Relaxed surfaces of SrGeCu2Se4 (I222)

Miller indices refer to the conventional cell with roughly a = 6.5 Å, b = 6.8 Å, c = 8.1 Å. A slab's termination, or an adsorbate's site, needn't be the most stable one. Unless it was free, the lattice is the bulk crystal's, which may come from another functional.

A (010) slab (6 Cu, 3 Ge, 12 Se and 3 Sr atoms), relaxed in r2SCAN+rVV10 with the first 8 atoms held:
24
Lattice="6.5596 0 0 0 7.9648 0 0 0 25.2873" pbc="T T F"
Se 1.891 1.366 11.293
Se 4.668 6.599 11.293
Ge 3.28 0 12.644
Cu 0 1.328 12.644
Sr 3.28 3.982 12.644
Cu 0 6.637 12.644
Se 4.668 1.366 13.995
Se 1.891 6.599 13.995
Se 1.343 2.481 7.622
Se 5.216 5.484 7.622
Ge 0 3.982 8.843
Sr 0 0 9.145
Cu 3.023 2.694 9.221
Cu 3.537 5.271 9.221
Se 5.103 2.663 10.253
Se 1.457 5.302 10.253
Se 1.457 2.663 15.034
Se 5.103 5.302 15.034
Sr 0 0 16.142
Cu 3.537 2.694 16.066
Cu 3.023 5.271 16.066
Ge 0 3.982 16.444
Se 5.216 2.481 17.666
Se 1.343 5.484 17.666

A (121) slab (8 Cu, 4 Ge, 16 Se and 4 Sr atoms), relaxed in r2SCAN+rVV10 with the first 13 atoms held:
32
Lattice="6.2868 0 0 -1.6232 10.1898 0 0 0 26.1434" pbc="T T F"
Se 2.401 3.322 11.336
Se 0.973 0.005 11.614
Cu 4.135 4.845 11.607
Se -0.369 6.317 11.85
Sr 4.106 0.654 12.095
Cu 2.454 6.653 12.583
Se 5.509 3.162 13.581
Ge 1.583 3.365 13.56
Se 3.642 8.744 14.266
Cu 0.713 0.077 14.537
Se 2.215 5.427 14.544
Se 2.496 1.549 14.78
Sr -0.939 6.076 15.025
Se 1.293 2.479 7.784
Ge 3.488 2.717 8.298
Se 4.264 4.842 8.436
Se -0.507 8.22 8.371
Se 4.621 0.789 8.862
Cu 1.38 9.347 9.124
Cu 0.813 0.645 9.227
Sr 1.106 5.372 9.23
Se 2.665 7.872 10.638
Ge -1.245 8.142 10.605
Cu 5.131 1.831 15.45
Ge 2.881 8.816 16.585
Se 0.511 8.671 16.775
Cu 2.085 5.551 17.083
Se 5.004 0.797 17.53
Sr 1.722 1.628 17.649
Se 0.239 4.297 17.654
Cu -0.099 6.628 17.775
Se 3.773 6.985 17.814

A (011) slab (12 Cu, 6 Ge, 24 Se and 6 Sr atoms), relaxed in r2SCAN+rVV10 with the first 22 atoms held:
48
Lattice="6.5596 0 0 0 10.7269 0 0 0 31.4053" pbc="T T F"
Se 1.388 3.066 12.285
Se 4.668 8.429 12.285
Sr 3.28 0.55 13.035
Sr 0 5.914 13.035
Se 4.668 3.399 13.785
Se 1.388 8.762 13.785
Cu 0 2.522 14.813
Cu 3.28 7.885 14.813
Se 5.171 0.063 15.614
Se 1.891 5.426 15.614
Ge 3.28 3.507 15.703
Ge 0 8.871 15.703
Se 1.891 1.589 15.791
Se 5.171 6.952 15.791
Cu 0 4.493 16.592
Cu 3.28 9.857 16.592
Se 4.668 3.616 17.62
Se 1.388 8.98 17.62
Sr 0 1.101 18.37
Sr 3.28 6.464 18.37
Se 1.388 3.949 19.12
Se 4.668 9.312 19.12
Se 4.63 8.278 8.305
Sr 6.442 0 8.385
Se 1.149 2.878 8.421
Cu 6.128 7.054 9.667
Cu 2.89 2.144 9.755
Ge 3.349 8.35 10.288
Ge 6.434 3.102 10.41
Se 5.022 5.001 10.354
Se 1.732 6.584 10.39
Se 1.892 10.24 10.435
Se 4.897 1.288 10.522
Cu 2.792 4.491 10.968
Cu 0.301 8.815 11.524
Cu 3.581 3.563 19.882
Cu 6.072 7.888 20.438
Se 1.617 0.363 20.884
Se 5.172 2.138 20.97
Se 5.012 5.794 21.015
Ge 3.155 9.276 20.995
Ge 0.07 4.028 21.118
Se 1.743 7.377 21.051
Cu 2.848 5.324 21.739
Cu 6.17 10.235 21.65
Sr 3.163 1.652 23.021
Se 4.429 9.5 22.984
Se 1.35 4.1 23.101

A (011) slab (16 Cu, 8 Ge, 32 Se and 8 Sr atoms), relaxed in r2SCAN+rVV10 with the first 22 atoms held:
64
Lattice="6.5596 0 0 0 10.7269 0 0 0 36.7404" pbc="T T F"
Se 5.171 0.063 15.614
Se 1.891 5.426 15.614
Ge 3.28 3.507 15.703
Ge 0 8.871 15.703
Se 1.891 1.589 15.791
Se 5.171 6.952 15.791
Cu 0 4.493 16.592
Cu 3.28 9.857 16.592
Se 4.668 3.616 17.62
Se 1.388 8.98 17.62
Sr 0 1.101 18.37
Sr 3.28 6.464 18.37
Se 1.388 3.949 19.12
Se 4.668 9.312 19.12
Cu 3.28 3.072 20.149
Cu 0 8.436 20.149
Se 1.891 0.613 20.949
Se 5.171 5.977 20.949
Ge 0 4.058 21.038
Ge 3.28 9.421 21.038
Se 5.171 2.139 21.126
Se 1.891 7.503 21.126
Se 4.595 8.46 8.25
Se 1.117 2.991 8.298
Sr 6.452 0.147 8.364
Cu 6.099 7.217 9.571
Cu 2.704 2.201 9.876
Ge 3.321 8.554 10.233
Ge 6.367 3.238 10.254
Se 5.029 5.187 10.343
Se 1.694 6.797 10.352
Se 4.846 1.432 10.466
Se 1.843 10.413 10.491
Cu 2.79 4.707 10.816
Cu 0.427 8.725 11.571
Se 1.433 3.218 12.031
Se 4.711 8.593 12.201
Sr 3.27 0.669 13.086
Sr 6.543 5.874 13.084
Se 4.699 3.389 13.816
Se 1.459 8.77 13.821
Cu 3.623 8.055 14.378
Cu 6.371 2.318 15.046
Cu 3.091 5.247 21.694
Cu 0.343 10.237 22.363
Se 1.419 4.177 22.924
Se 4.739 9.522 22.919
Sr 3.263 1.692 23.656
Sr 6.549 6.896 23.654
Se 1.431 9.699 24.539
Se 4.713 4.347 24.71
Cu 3.707 9.567 25.17
Cu 6.07 2.858 25.924
Se 5.123 7.879 26.249
Se 1.566 6.133 26.275
Se 4.974 0.769 26.388
Se 1.749 2.378 26.397
Ge 3.087 4.328 26.487
Ge 0.041 9.738 26.508
Cu 5.984 5.365 26.865
Cu 2.819 0.348 27.169
Se 4.397 4.574 28.442
Sr 3.172 7.418 28.376
Se 1.315 9.832 28.49
